Relaxed point defects in LaVO4 (I41/amd)

Each is one defect in a periodic cell, named by the atoms that it adds and removes. Nearby atoms may have rearranged, and its site needn't be the most stable one. Unless it was free, the lattice is the bulk crystal's, which may come from another functional.

One O vacancy (La8O31V8), loosely relaxed in r2SCAN:
47
Lattice="0 7.468 -6.5431 7.468 0 -6.5431 -7.468 0 -6.5431" pbc="T T T"
O -1.328 5.626 -16.658
O 1.317 5.627 -16.652
V -0.007 5.632 -15.553
O -3.73 6.91 -14.99
O 3.725 6.909 -14.989
O -0.006 4.285 -14.493
O -0.008 6.925 -14.425
La 0.001 1.92 -13.953
V -3.739 5.588 -13.893
V 3.729 5.587 -13.893
O -5.07 5.598 -12.799
O -2.413 5.587 -12.796
O 2.402 5.591 -12.798
O 5.062 5.593 -12.801
La -0.008 5.584 -12.268
O 0.006 3.18 -11.886
O -3.718 3.181 -11.179
O 3.71 3.18 -11.176
V 0.001 2.062 -10.557
La -3.735 5.585 -10.619
La 3.728 5.588 -10.623
O -1.329 5.624 -10.06
O 1.318 5.625 -10.06
O -1.362 1.845 -9.521
O 1.361 1.835 -9.521
La -3.716 1.847 -8.998
La 3.718 1.845 -8.997
V -0.006 5.635 -8.964
O -3.748 4.259 -8.442
O 3.736 4.261 -8.443
O -0.003 4.306 -7.865
O -0.007 6.949 -7.832
La -0.002 1.858 -7.383
O -5.073 1.81 -6.823
O 5.072 1.816 -6.824
O -2.415 1.867 -6.806
O 2.413 1.862 -6.807
V -3.748 1.845 -5.722
V 3.746 1.845 -5.723
La -0.004 5.574 -5.719
O -0.002 0.539 -5.194
O 0.004 3.205 -5.21
O -3.716 0.518 -4.63
O 3.718 0.518 -4.63
V 0.001 1.871 -4.114
O -1.322 1.88 -3.019
O 1.323 1.873 -3.016

One O vacancy (La16O63V16, charge +2), loosely relaxed in r2SCAN:
95
Lattice="7.468 -7.468 6.5431 7.468 7.468 6.5431 -7.468 -7.468 6.5431" pbc="T T T"
O -1.3 -1.584 2.897
O 1.303 -1.599 2.901
V 0 -1.703 4.039
La 3.812 1.875 4.118
O 3.714 -3.193 4.626
O 3.739 -0.536 4.64
O -0.005 -3.075 5.064
O 0.003 -0.403 5.151
La -0.001 -5.544 5.719
V 3.731 -1.868 5.727
O -5.138 -5.655 6.311
O 5.136 -5.656 6.311
O -2.445 -5.591 6.282
O 2.443 -5.593 6.28
O 2.421 1.891 6.267
O 5.079 1.874 6.278
O 2.399 -1.859 6.82
O 5.064 -1.886 6.819
La 7.47 5.394 7.301
V -3.774 -5.606 7.376
V 3.772 -5.606 7.376
La 7.468 -1.873 7.363
La -0.001 -1.821 7.351
V 3.745 1.878 7.372
O -0.001 -6.863 7.88
O 7.466 -4.606 7.936
O -0.001 -4.215 7.88
O 7.467 0.493 7.913
O 7.468 3.15 7.894
O -3.772 -6.918 8.488
O 3.769 -6.917 8.489
O -3.779 -4.279 8.467
O 3.776 -4.278 8.465
O 3.734 0.55 8.461
O 3.756 3.2 8.469
La -3.722 -9.331 8.997
La 3.723 -9.329 8.997
V -0.001 -5.544 8.977
La 3.735 -1.86 8.997
V 7.467 1.818 9.003
V 7.462 -5.767 9.132
O -1.321 -9.303 9.541
O 1.321 -9.302 9.541
O 6.151 -1.894 9.519
O 8.785 -1.892 9.518
O -1.319 -1.789 9.551
O 1.318 -1.788 9.551
O -1.323 -5.574 10.078
O 1.32 -5.573 10.078
O 6.156 -5.574 10.128
O 8.774 -5.587 10.122
O 6.147 1.851 10.095
O 8.788 1.852 10.095
V 0 -9.32 10.631
V 0 -1.81 10.641
V 7.468 -1.841 10.626
La 3.745 1.861 10.639
La 11.189 1.859 10.638
La 3.652 -5.591 10.662
O 3.756 -10.659 11.168
O 3.729 -8.002 11.184
O 3.734 -3.188 11.174
O 11.202 -3.19 11.175
O 3.731 -0.536 11.176
O 11.207 -0.538 11.176
O 0 -10.658 11.739
O 0 -8.014 11.745
O -0.001 -3.194 11.678
O 7.469 -3.16 11.731
O 7.468 -0.497 11.701
O 0 -0.537 11.84
La -0.001 -13.009 12.097
V 3.737 -9.335 12.271
La -0.002 -5.638 12.251
V 3.73 -1.862 12.27
V 11.208 -1.863 12.271
La 7.467 -5.501 12.371
O 2.386 -5.594 12.821
O 5.045 -5.578 12.812
O 2.404 -9.355 13.361
O 5.068 -9.325 13.364
O 2.394 -1.869 13.361
O 5.056 -1.853 13.368
O 9.882 -1.853 13.368
O 12.544 -1.868 13.362
V 3.72 -5.591 13.915
La 7.468 -1.784 13.892
O 7.468 -6.875 14.425
O 7.468 -4.209 14.454
O 3.73 -6.919 15.004
O 3.711 -4.27 15.012
La 3.733 -9.329 15.54
V 7.467 -5.554 15.512
O 6.142 -5.569 16.607
O 8.793 -5.568 16.607

One O vacancy (La16O63V16, charge +1, atomic moments summing to 0.7 μB), relaxed in r2SCAN:
95
Lattice="7.468 -7.468 6.5431 7.468 7.468 6.5431 -7.468 -7.468 6.5431" pbc="T T T"
O -1.313 -1.764 2.96
O 1.313 -1.764 2.961
V 0 -1.794 4.081
La 3.773 1.874 4.106
O 3.729 -3.191 4.632
O 3.728 -0.535 4.636
O -0.001 -3.14 5.145
O 0 -0.483 5.187
La 0 -5.557 5.727
V 3.726 -1.863 5.728
O -5.109 -5.649 6.288
O -2.431 -5.59 6.271
O 2.431 -5.591 6.27
O 5.108 -5.65 6.287
O 2.415 1.88 6.279
O 5.074 1.877 6.273
O 2.4 -1.862 6.827
O 5.059 -1.863 6.815
La 7.468 -1.841 7.337
V -3.76 -5.605 7.367
V 3.759 -5.606 7.366
La 0 -1.833 7.368
V 3.745 1.876 7.37
La 7.467 5.484 7.356
O 7.47 -4.317 7.771
O 0 -6.877 7.889
O 0 -4.225 7.893
O 7.468 0.544 7.909
O 7.468 3.195 7.892
O -3.743 -6.922 8.471
O 3.741 -6.923 8.47
O -3.762 -4.273 8.453
O 3.763 -4.274 8.451
O 3.739 0.549 8.463
O 3.75 3.201 8.465
La -3.731 -9.329 8.998
La 3.73 -9.33 8.998
V 0 -5.554 8.985
La 3.736 -1.862 8.997
V 7.468 1.865 9.002
V 7.47 -5.379 9.113
O -1.326 -9.278 9.513
O 1.324 -9.277 9.513
O 6.145 -1.867 9.516
O 8.79 -1.866 9.516
O -1.322 -1.786 9.569
O 1.32 -1.786 9.57
O -1.323 -5.563 10.083
O 1.324 -5.562 10.083
O 6.118 -5.536 10.118
O 8.821 -5.534 10.12
O 6.144 1.877 10.093
O 8.791 1.878 10.093
V -0.001 -9.278 10.602
La 3.699 -5.595 10.647
V 7.468 -1.835 10.616
La 3.74 1.867 10.637
La 11.195 1.866 10.636
V -0.001 -1.793 10.663
O 3.739 -10.659 11.175
O 3.741 -8.003 11.179
O 3.72 -3.185 11.175
O 11.215 -3.185 11.176
O 3.732 -0.534 11.175
O 11.203 -0.534 11.175
O -0.001 -10.621 11.682
O 0 -7.972 11.721
O -0.001 -3.158 11.719
O 7.467 -3.166 11.705
O 7.467 -0.503 11.706
O -0.001 -0.505 11.835
La 0 -12.971 12.141
V 3.742 -9.331 12.271
La 0 -5.59 12.256
La 7.469 -5.562 12.317
V 3.72 -1.858 12.27
V 11.215 -1.858 12.27
O 2.395 -5.592 12.815
O 5.053 -5.587 12.822
O 2.409 -9.331 13.357
O 5.068 -9.329 13.371
O 2.39 -1.854 13.369
O 5.051 -1.859 13.359
O 9.884 -1.859 13.358
O 12.545 -1.853 13.369
V 3.723 -5.592 13.912
La 7.466 -1.806 13.877
O 7.468 -6.887 14.438
O 7.468 -4.223 14.428
O 3.727 -6.919 15.005
O 3.718 -4.266 15.008
La 3.732 -9.329 15.541
V 7.468 -5.551 15.511
O 6.142 -5.552 16.607
O 8.793 -5.551 16.608

One O vacancy (La8O31V8, charge +2), loosely relaxed in HSE06:
47
Lattice="0 7.468 -6.5431 7.468 0 -6.5431 -7.468 0 -6.5431" pbc="T T T"
O -1.289 5.843 -16.727
O 1.288 5.829 -16.723
V -0.002 5.73 -15.601
O -3.74 6.897 -14.982
O 3.736 6.897 -14.982
O -0.006 4.364 -14.553
O 0 7.016 -14.487
La -0.003 1.981 -14.075
V -3.719 5.576 -13.901
V 3.715 5.575 -13.901
O -5.05 5.555 -12.822
O -2.397 5.592 -12.807
O 2.392 5.593 -12.807
O 5.046 5.553 -12.821
La -0.002 5.633 -12.288
O -0.004 2.903 -11.696
O -3.699 3.157 -11.151
O 3.691 3.157 -11.15
La -3.724 5.585 -10.631
La 3.721 5.584 -10.631
V -0.006 1.78 -10.488
O -1.301 5.63 -10.094
O 1.297 5.629 -10.095
O -1.303 1.91 -9.5
O 1.296 1.896 -9.505
La -3.799 1.841 -8.952
La 3.791 1.84 -8.953
V -0.002 5.644 -8.996
O -3.791 4.26 -8.453
O 3.788 4.26 -8.454
O -0.002 4.281 -7.944
O -0.002 6.931 -7.832
La -0.002 1.886 -7.276
O -5.151 1.809 -6.758
O 5.146 1.808 -6.755
O -2.472 1.855 -6.792
O 2.467 1.855 -6.794
La -0.002 5.452 -5.806
V -3.789 1.846 -5.693
V 3.783 1.845 -5.693
O -0.002 0.536 -5.199
O -0.003 3.172 -5.198
O -3.785 0.543 -4.591
O 3.78 0.543 -4.59
V -0.003 1.843 -4.12
O -1.309 1.864 -3.031
O 1.303 1.864 -3.03

One O vacancy (La8O31V8, charge +1, atomic moments summing to 0.8 μB), loosely relaxed in HSE06:
47
Lattice="0 7.468 -6.5431 7.468 0 -6.5431 -7.468 0 -6.5431" pbc="T T T"
O -1.303 5.714 -16.704
O 1.298 5.714 -16.702
V -0.003 5.68 -15.594
O -3.734 6.885 -14.986
O 3.73 6.885 -14.985
O -0.002 4.326 -14.548
O -0.004 6.956 -14.463
La -0.003 1.972 -14.033
V -3.729 5.569 -13.899
V 3.725 5.569 -13.898
O -5.059 5.562 -12.817
O -2.411 5.582 -12.806
O 2.406 5.583 -12.807
O 5.054 5.562 -12.816
La -0.003 5.599 -12.292
O -0.003 3.147 -11.88
O -3.705 3.152 -11.163
O 3.698 3.152 -11.164
La -3.728 5.573 -10.63
La 3.723 5.573 -10.628
V -0.002 2.163 -10.476
O -1.309 5.628 -10.071
O 1.304 5.626 -10.071
O -1.349 1.94 -9.481
O 1.344 1.943 -9.479
La -3.754 1.83 -8.963
La 3.749 1.83 -8.964
V -0.003 5.648 -8.979
O -3.772 4.253 -8.446
O 3.768 4.253 -8.446
O -0.004 4.29 -7.928
O -0.003 6.931 -7.817
La -0.003 1.841 -7.318
O -5.117 1.791 -6.778
O -2.453 1.839 -6.781
O 2.447 1.838 -6.783
O 5.111 1.791 -6.777
La -0.002 5.459 -5.771
V -3.776 1.83 -5.699
V 3.769 1.83 -5.699
O -0.002 0.528 -5.184
O -0.002 3.166 -5.219
O -3.763 0.523 -4.601
O 3.757 0.522 -4.601
V -0.002 1.848 -4.12
O -1.311 1.872 -3.03
O 1.306 1.871 -3.03

One O vacancy (La8O31V8), loosely relaxed in HSE06:
47
Lattice="0 7.468 -6.5431 7.468 0 -6.5431 -7.468 0 -6.5431" pbc="T T T"
O -1.315 5.659 -16.669
O 1.308 5.66 -16.666
V -0.005 5.655 -15.567
O -3.728 6.891 -14.987
O 3.722 6.891 -14.986
O -0.004 4.304 -14.529
O -0.005 6.924 -14.431
La -0.001 1.937 -13.979
V -3.736 5.578 -13.897
V 3.727 5.577 -13.897
O -5.059 5.583 -12.809
O -2.42 5.579 -12.806
O 2.41 5.581 -12.806
O 5.051 5.581 -12.809
La -0.006 5.579 -12.274
O 0 3.186 -11.924
O -3.699 3.166 -11.175
O 3.693 3.167 -11.175
La -3.733 5.581 -10.626
La 3.727 5.582 -10.626
V 0 2.132 -10.533
O -1.318 5.624 -10.055
O 1.311 5.624 -10.055
O -1.354 1.857 -9.493
O 1.352 1.855 -9.492
La -3.709 1.839 -8.988
La 3.708 1.838 -8.988
V -0.004 5.636 -8.967
O -3.752 4.262 -8.443
O 3.743 4.263 -8.443
O -0.003 4.312 -7.88
O -0.005 6.931 -7.827
La -0.002 1.849 -7.366
O -5.074 1.802 -6.809
O 5.072 1.805 -6.81
O -2.432 1.864 -6.785
O 2.43 1.861 -6.786
V -3.758 1.841 -5.714
V 3.756 1.841 -5.714
La -0.004 5.535 -5.733
O -0.002 0.543 -5.179
O 0 3.194 -5.208
O -3.73 0.523 -4.626
O 3.73 0.522 -4.626
V -0.001 1.868 -4.113
O -1.316 1.882 -3.028
O 1.314 1.878 -3.026

One La vacancy (La7O32V8, charge -3), loosely relaxed in r2SCAN:
47
Lattice="0 7.468 -6.5431 7.468 0 -6.5431 -7.468 0 -6.5431" pbc="T T T"
O -1.346 5.601 -16.677
O 1.346 5.6 -16.676
V 0 5.605 -15.561
O -3.72 6.953 -15.03
O 3.713 6.954 -15.031
O -0.001 4.185 -14.633
O 0 7.032 -14.645
La 0.001 1.952 -13.859
V -3.763 5.598 -13.941
V 3.763 5.599 -13.94
O -2.488 5.595 -12.865
O 2.487 5.591 -12.865
O -5.086 5.601 -12.828
O 5.087 5.605 -12.83
O 0.003 0.526 -11.705
O -0.001 3.13 -11.671
O -3.743 3.187 -11.187
O 3.744 3.186 -11.187
La -3.66 5.599 -10.675
La 3.66 5.6 -10.677
V 0.001 1.853 -10.599
O -1.423 5.608 -9.897
O 1.42 5.604 -9.9
O -1.351 1.892 -9.504
O 1.353 1.893 -9.504
La -3.736 1.863 -9.003
La 3.736 1.862 -9.002
V 0 5.607 -8.974
O -3.739 4.243 -8.487
O 3.741 4.243 -8.489
O 0 4.262 -7.855
O 0.002 6.948 -7.853
La 0.002 1.792 -7.308
O -5.057 1.856 -6.816
O -2.41 1.871 -6.817
O 2.411 1.873 -6.817
O 5.059 1.855 -6.817
V -3.734 1.862 -5.731
V 3.734 1.863 -5.731
La 0.002 5.605 -5.714
O 0.001 3.215 -5.164
O 0.003 0.608 -5.126
O -3.745 0.54 -4.642
O 3.745 0.541 -4.643
V 0.002 1.887 -4.057
O -1.352 1.851 -2.965
O 1.354 1.852 -2.961

One La vacancy (La7O32V8, charge -2, atomic moments summing to 0.8 μB), loosely relaxed in r2SCAN:
47
Lattice="0 7.468 -6.5431 7.468 0 -6.5431 -7.468 0 -6.5431" pbc="T T T"
O -1.339 5.606 -16.663
O 1.338 5.596 -16.663
V 0 5.604 -15.561
O -3.742 6.942 -15.054
O 3.737 6.944 -15.053
O -0.008 4.199 -14.603
O 0.007 7.015 -14.612
V -3.771 5.598 -13.953
V 3.771 5.6 -13.952
La 0 1.917 -13.825
O -2.495 5.596 -12.877
O 2.493 5.595 -12.877
O -5.1 5.603 -12.842
O 5.1 5.602 -12.843
O 0.003 0.505 -11.69
O -0.002 3.112 -11.653
O -3.745 3.19 -11.187
O 3.744 3.189 -11.187
La -3.693 5.599 -10.706
La 3.693 5.6 -10.709
V 0 1.833 -10.58
O -1.407 5.598 -9.93
O 1.407 5.612 -9.929
O -1.344 1.861 -9.48
O 1.344 1.861 -9.479
La -3.734 1.863 -9.004
La 3.736 1.864 -9.002
V 0 5.605 -8.975
O -3.719 4.255 -8.51
O 3.723 4.254 -8.512
O 0.005 4.265 -7.875
O -0.005 6.944 -7.874
La 0.001 1.824 -7.279
O -5.058 1.856 -6.818
O -2.409 1.872 -6.818
O 2.41 1.875 -6.818
O 5.059 1.855 -6.818
V -3.734 1.864 -5.731
V 3.734 1.864 -5.731
La -0.001 5.604 -5.725
O 0.004 0.626 -5.111
O 0 3.235 -5.149
O -3.744 0.54 -4.642
O 3.746 0.54 -4.643
V 0.003 1.906 -4.039
O -1.341 1.881 -2.939
O 1.346 1.879 -2.937

One La vacancy (La7O32V8, charge -1), loosely relaxed in r2SCAN:
47
Lattice="0 7.468 -6.5431 7.468 0 -6.5431 -7.468 0 -6.5431" pbc="T T T"
O -1.404 5.606 -16.711
O 1.24 5.551 -16.698
V -0.083 5.611 -15.556
O -3.815 6.955 -15.076
O 3.63 6.958 -15.039
O -0.121 4.214 -14.623
O -0.049 7.033 -14.623
V -3.868 5.611 -13.975
V 3.716 5.596 -13.97
La 0.053 2.046 -13.765
O -2.599 5.564 -12.897
O 5.071 5.578 -12.87
O -5.201 5.657 -12.86
O 2.476 5.582 -12.846
O 0.036 0.52 -11.724
O 0.114 3.164 -11.625
O -3.769 3.2 -11.178
O 3.858 3.196 -11.174
O 0.456 7.412 -11.101
La -3.829 5.607 -10.708
La 3.696 5.618 -10.734
V 0.077 1.839 -10.614
O 1.102 6.402 -10.281
O -1.589 5.662 -9.794
O 1.419 1.843 -9.513
O -1.263 1.917 -9.511
O -6.059 1.954 -9.379
La -3.623 1.876 -8.984
La 3.799 1.869 -8.992
V -0.144 5.78 -9.008
O 3.545 4.286 -8.567
O -3.808 4.247 -8.511
O 0.151 4.38 -8.064
O -0.19 7.002 -7.819
La 0.079 1.777 -7.445
O -2.304 1.846 -6.825
O 2.44 1.843 -6.823
O -4.965 1.873 -6.784
O 5.09 1.935 -6.817
V -3.629 1.87 -5.718
V 3.763 1.885 -5.728
La -0.059 5.586 -5.722
O 0.072 2.758 -5.196
O -3.653 0.55 -4.624
O 3.806 0.559 -4.64
V 0.158 1.639 -3.915
O -1.22 1.715 -2.933

One La vacancy (La7O32V8, charge +1), loosely relaxed in r2SCAN:
47
Lattice="0 7.468 -6.5431 7.468 0 -6.5431 -7.468 0 -6.5431" pbc="T T T"
O -1.206 5.574 -16.618
O 1.432 5.575 -16.562
V 0.082 5.585 -15.422
O 3.904 6.88 -15.024
O -3.405 6.902 -14.765
O 0.056 4.193 -14.498
O 0.055 6.962 -14.451
V 3.927 5.562 -13.907
La 0.116 2.06 -13.611
O -4.952 5.548 -12.755
O 2.671 5.553 -12.808
O 5.273 5.571 -12.806
O 0.151 0.524 -11.592
O 0.102 3.171 -11.451
O -3.603 3.179 -11.103
O -0.073 6.376 -11.083
O 3.848 3.14 -11.04
La 3.977 5.549 -10.763
La -3.763 5.556 -10.588
V 0.124 1.829 -10.453
O -1.171 6.078 -10.163
O -6.033 1.807 -9.358
O -1.21 1.828 -9.347
O 1.452 1.87 -9.33
O 1.91 5.686 -9.226
La 3.82 1.793 -8.877
La -3.562 1.854 -8.884
V 0.163 5.754 -8.883
O -3.541 4.245 -8.491
O 3.956 4.231 -8.311
O -0.071 4.396 -7.949
V 3.109 5.591 -7.825
O 0.07 6.983 -7.762
La 0.101 1.688 -7.256
O -4.919 1.827 -6.724
O 2.496 1.817 -6.69
O 5.154 1.778 -6.701
O -2.27 1.876 -6.686
V -3.61 1.828 -5.614
V 3.835 1.818 -5.61
La 0.091 5.605 -5.553
O 0.133 3.033 -5.051
O -0.041 0.316 -4.895
O -3.597 0.471 -4.558
O 3.827 0.506 -4.486
V 0.1 1.841 -3.837
O -1.209 1.894 -2.787

One La vacancy (La7O32V8, charge +3), loosely relaxed in r2SCAN:
47
Lattice="0 7.468 -6.5431 7.468 0 -6.5431 -7.468 0 -6.5431" pbc="T T T"
O 0.992 5.819 -16.559
V -0.392 6.107 -15.698
O 3.583 7.031 -15.115
O -3.958 6.991 -15.049
O -0.425 4.836 -14.293
V -3.997 5.617 -14.083
V 3.62 5.687 -14.02
La 0.205 2.002 -13.675
O -0.159 6.018 -13.658
O -2.447 5.515 -12.978
O -1.643 6.594 -12.988
O -5.185 5.568 -12.857
O 2.317 5.696 -12.949
O 4.932 5.656 -12.876
O 0.625 0.371 -11.922
O -0.397 2.658 -11.175
O -3.609 3.312 -11.208
O 4.071 3.315 -11.161
La 3.406 5.727 -10.856
La -3.854 5.735 -10.666
V 0.323 1.324 -10.529
O 5.872 5.607 -10.192
O 0.911 6.729 -10.215
O -1.627 5.651 -9.815
O 1.643 1.842 -9.585
O -0.657 0.499 -9.177
O -5.906 1.84 -9.214
La 4.045 1.898 -9.055
La -3.542 2.023 -9.001
V -0.187 5.842 -9.042
O -3.928 4.369 -8.594
O 3.374 4.358 -8.647
O 0.162 4.423 -8.066
O -0.307 6.981 -7.767
La 0.363 2.082 -7.432
O -2.109 2.123 -6.969
O 2.666 1.948 -6.887
O 5.288 2.057 -6.858
O -4.789 2.097 -6.758
La -0.201 5.617 -5.862
V -3.395 2.04 -5.766
V 3.956 1.988 -5.748
O 0.414 1.852 -5.172
O -3.4 0.639 -4.756
O 3.978 0.664 -4.63
V 0.436 1.072 -3.687
O -0.984 1.501 -2.875

One La vacancy (La7O32V8, atomic moments summing to 0.9 μB), loosely relaxed in r2SCAN:
47
Lattice="0 7.468 -6.5431 7.468 0 -6.5431 -7.468 0 -6.5431" pbc="T T T"
O -1.329 5.629 -16.612
O 1.318 5.589 -16.511
V -0.054 5.616 -15.391
O 3.797 6.903 -15.038
O -3.463 6.912 -14.76
O -0.118 4.252 -14.425
O -0.068 6.986 -14.432
V 3.825 5.573 -13.936
La 0.19 2.066 -13.707
O 2.566 5.544 -12.837
O -5.021 5.576 -12.759
O 5.179 5.606 -12.846
O 0.192 0.537 -11.617
O 0.231 3.165 -11.477
O -3.513 3.228 -11.132
O 3.897 3.154 -11.053
La 3.874 5.576 -10.799
O -0.295 5.682 -10.846
La -3.919 5.579 -10.589
V 0.204 1.834 -10.454
O -1.369 5.712 -10.009
O -1.152 1.88 -9.38
O 1.539 1.833 -9.344
O -5.927 1.967 -9.341
O 1.906 5.604 -9.234
La 3.947 1.813 -8.901
La -3.519 1.875 -8.894
V 0.142 5.629 -8.855
O -3.617 4.255 -8.509
O 3.987 4.254 -8.257
O -0.025 4.312 -7.862
V 3.083 5.585 -7.818
O 0.032 6.928 -7.824
La 0.187 1.707 -7.173
O -4.864 1.83 -6.719
O 5.241 1.776 -6.711
O -2.221 1.911 -6.709
O 2.602 1.887 -6.723
V -3.545 1.836 -5.629
V 3.916 1.859 -5.63
La 0.004 5.618 -5.541
O 0.164 3.223 -5.088
O 0.275 0.6 -4.931
O -3.52 0.466 -4.586
O 3.873 0.541 -4.509
V 0.211 1.936 -3.913
O -1.144 1.852 -2.842

One La vacancy (La7O32V8, charge +2, atomic moments summing to 0.9 μB), loosely relaxed in r2SCAN:
47
Lattice="0 7.468 -6.5431 7.468 0 -6.5431 -7.468 0 -6.5431" pbc="T T T"
O 1.038 5.544 -16.584
V -0.34 5.475 -15.589
O -3.839 7.037 -15.037
O 3.574 7.039 -15.046
O -0.514 4.045 -14.798
O -0.711 6.803 -14.179
V -3.81 5.722 -14.016
V 3.562 5.706 -13.935
La 0.231 1.97 -13.764
O 2.241 5.761 -12.896
O -0.984 6.284 -12.936
O 4.87 5.644 -12.795
O -5.025 5.734 -12.84
O -2.209 5.755 -12.834
O 0.234 0.496 -11.763
O 0.264 3.135 -11.59
O -3.565 3.354 -11.189
O 3.94 3.273 -11.104
La 3.394 5.706 -10.798
V 0.251 1.794 -10.599
La -3.905 5.716 -10.547
O 5.886 5.633 -10.173
O 0.953 6.481 -10.103
O -1.653 5.492 -9.713
O -1.08 1.747 -9.483
O 1.588 1.761 -9.5
O -5.888 1.683 -9.299
La 4.032 1.9 -9
La -3.479 2.06 -8.987
V -0.209 5.716 -8.936
O -4.002 4.371 -8.487
O 3.545 4.421 -8.518
O 0.174 4.385 -7.887
O -0.308 6.944 -7.74
La 0.275 2 -7.456
O 2.651 2.066 -6.891
O -4.797 1.963 -6.769
O 5.266 1.954 -6.791
O -2.137 2.078 -6.819
V -3.462 1.978 -5.706
V 3.91 2.001 -5.727
La -0.218 5.744 -5.737
O 0.457 1.345 -5.271
O -3.439 0.586 -4.682
O 3.821 0.667 -4.635
V 0.449 0.826 -3.694
O -1.014 1.284 -2.982

One La vacancy (La7O32V8, charge +2, atomic moments summing to 0.9 μB), loosely relaxed in HSE06:
47
Lattice="0 7.468 -6.5431 7.468 0 -6.5431 -7.468 0 -6.5431" pbc="T T T"
O 1.037 5.52 -16.591
V -0.326 5.446 -15.602
O 3.591 7.013 -15.053
O -3.837 7.018 -15.042
O -0.482 4.029 -14.824
O -0.699 6.764 -14.18
V -3.815 5.71 -14.034
V 3.595 5.692 -13.943
La 0.218 1.959 -13.744
O -0.993 6.263 -12.957
O -4.997 5.721 -12.85
O -2.191 5.72 -12.863
O 2.29 5.734 -12.913
O 4.89 5.64 -12.801
O 0.219 0.506 -11.733
O 0.259 3.125 -11.58
O -3.575 3.341 -11.189
O 3.929 3.252 -11.107
La 3.415 5.706 -10.822
V 0.241 1.809 -10.585
La -3.887 5.697 -10.549
O 5.906 5.605 -10.176
O 0.943 6.514 -10.077
O -1.632 5.528 -9.698
O -1.083 1.792 -9.481
O 1.561 1.786 -9.481
O -5.902 1.7 -9.297
La 4.005 1.88 -8.998
La -3.493 2.05 -8.983
V -0.21 5.756 -8.92
O -3.965 4.367 -8.492
O 3.54 4.428 -8.533
O 0.167 4.432 -7.869
O -0.324 6.97 -7.731
La 0.253 2.05 -7.451
O 2.641 2.067 -6.876
O -4.802 1.958 -6.761
O 5.242 1.962 -6.788
O -2.161 2.06 -6.81
V -3.478 1.968 -5.702
V 3.898 2.002 -5.727
La -0.209 5.761 -5.737
O 0.447 1.355 -5.264
O -3.467 0.589 -4.68
O 3.821 0.673 -4.646
V 0.441 0.856 -3.694
O -1.007 1.308 -2.989

One La vacancy (La7O32V8, charge +1), loosely relaxed in HSE06:
47
Lattice="0 7.468 -6.5431 7.468 0 -6.5431 -7.468 0 -6.5431" pbc="T T T"
O -1.213 5.574 -16.626
O 1.415 5.571 -16.565
V 0.068 5.576 -15.434
O 3.903 6.881 -15.024
O -3.425 6.898 -14.752
O 0.04 4.201 -14.509
O 0.042 6.932 -14.46
V 3.946 5.566 -13.916
La 0.114 2.064 -13.607
O -4.954 5.548 -12.755
O 2.696 5.549 -12.837
O 5.271 5.582 -12.804
O 0.147 0.537 -11.592
O 0.102 3.15 -11.429
O -3.604 3.182 -11.108
O -0.064 6.39 -11.09
O 3.846 3.134 -11.046
La 3.978 5.553 -10.782
La -3.772 5.568 -10.582
V 0.123 1.82 -10.44
O -1.121 6.084 -10.184
O -6.048 1.809 -9.362
O -1.205 1.815 -9.341
O 1.443 1.85 -9.323
O 1.925 5.662 -9.216
La 3.819 1.797 -8.878
La -3.559 1.872 -8.883
V 0.186 5.752 -8.88
O -3.53 4.259 -8.498
O 3.965 4.24 -8.293
O -0.075 4.42 -7.952
V 3.122 5.585 -7.815
O 0.092 6.971 -7.773
La 0.101 1.653 -7.251
O -4.911 1.844 -6.72
O 2.503 1.824 -6.686
O 5.141 1.793 -6.692
O -2.279 1.874 -6.682
V -3.61 1.832 -5.617
V 3.83 1.831 -5.61
La 0.087 5.615 -5.548
O 0.124 3.002 -5.036
O -0.062 0.303 -4.887
O -3.604 0.483 -4.57
O 3.822 0.527 -4.491
V 0.09 1.828 -3.829
O -1.204 1.901 -2.783

One La vacancy (La7O32V8, atomic moments summing to 0.9 μB), loosely relaxed in HSE06:
47
Lattice="0 7.468 -6.5431 7.468 0 -6.5431 -7.468 0 -6.5431" pbc="T T T"
O -1.331 5.621 -16.62
O 1.302 5.593 -16.514
V -0.066 5.611 -15.402
O 3.82 6.902 -15.033
O -3.5 6.919 -14.776
O -0.116 4.253 -14.451
O -0.077 6.973 -14.455
V 3.866 5.587 -13.931
La 0.187 2.064 -13.697
O -5.021 5.579 -12.765
O 2.618 5.563 -12.847
O 5.197 5.609 -12.835
O 0.187 0.521 -11.614
O 0.243 3.113 -11.462
O 3.889 3.143 -11.063
O -3.518 3.233 -11.137
O -0.308 5.643 -10.837
La 3.889 5.583 -10.803
La -3.949 5.583 -10.575
V 0.204 1.799 -10.445
O -1.356 5.673 -10.021
O -1.144 1.864 -9.376
O 1.53 1.798 -9.336
O -5.936 1.991 -9.337
O 1.907 5.601 -9.231
La 3.946 1.82 -8.901
La -3.521 1.886 -8.901
V 0.149 5.625 -8.858
O -3.608 4.274 -8.497
O 3.965 4.262 -8.258
O -0.019 4.325 -7.869
V 3.075 5.589 -7.82
O 0.026 6.915 -7.845
La 0.188 1.697 -7.157
O -4.859 1.831 -6.715
O 5.236 1.795 -6.705
O -2.234 1.897 -6.703
O 2.613 1.888 -6.715
V -3.552 1.831 -5.63
V 3.92 1.872 -5.63
La 0.007 5.616 -5.539
O 0.164 3.236 -5.085
O 0.273 0.649 -4.915
O -3.534 0.471 -4.59
O 3.879 0.56 -4.518
V 0.208 1.966 -3.905
O -1.14 1.872 -2.839
